Relaxed structures: Pnma TiSi(210) on Fd-3m C(100)

1 cell of TiSi(210) on 8 of C(100), with [001] along [011]; the film is strained by +3.4% and +0.9% in the plane and −0.5% along its normal. The learned potential PET-MAD placed the film on the substrate, for up to three pairs of terminations. DFT then relaxed up to 6 Å on each side of the interface, with the rest of the substrate held and the rest of the film rigid, and the same atoms of each slab alone.

The strained slab of Pnma TiSi(210) alone (20 Si and 20 Ti atoms), relaxed in r2SCAN+rVV10:
40
Lattice="5.0329 0 0 0 10.0658 0 0 0 24" pbc="T T F"
Si 1.745 4.172 6.705
Si 0.755 9.205 6.705
Ti 1.897 1.591 7.083
Ti 0.603 6.624 7.082
Si 4.352 0.957 7.346
Si 3.181 5.989 7.346
Ti 4.36 3.611 7.498
Ti 3.173 8.644 7.498
Si 0.65 1.926 9.21
Si 1.849 6.958 9.21
Ti 1.858 4.309 9.337
Ti 0.641 9.342 9.337
Ti 3.121 1.32 9.799
Ti 4.411 6.353 9.799
Si 4.286 3.713 10
Si 3.246 8.745 10
Si 0.718 4.692 11.614
Si 1.781 9.725 11.614
Ti 0.638 2.042 11.756
Ti 1.86 7.073 11.755
Ti 3.152 4.079 12.238
Ti 4.38 9.113 12.239
Si 3.236 1.44 12.383
Si 4.298 6.472 12.383
Si 1.76 2.394 13.998
Si 0.738 7.426 13.999
Ti 0.609 4.792 14.178
Ti 1.886 9.825 14.177
Ti 4.368 1.788 14.671
Ti 3.163 6.82 14.671
Si 3.174 4.181 14.764
Si 4.358 9.214 14.766
Ti 1.851 2.468 16.49
Ti 0.649 7.501 16.491
Si 0.661 0.098 16.626
Si 1.837 5.13 16.622
Ti 4.404 4.489 16.894
Ti 3.126 9.523 16.895
Si 4.281 1.912 17.309
Si 3.252 6.948 17.306
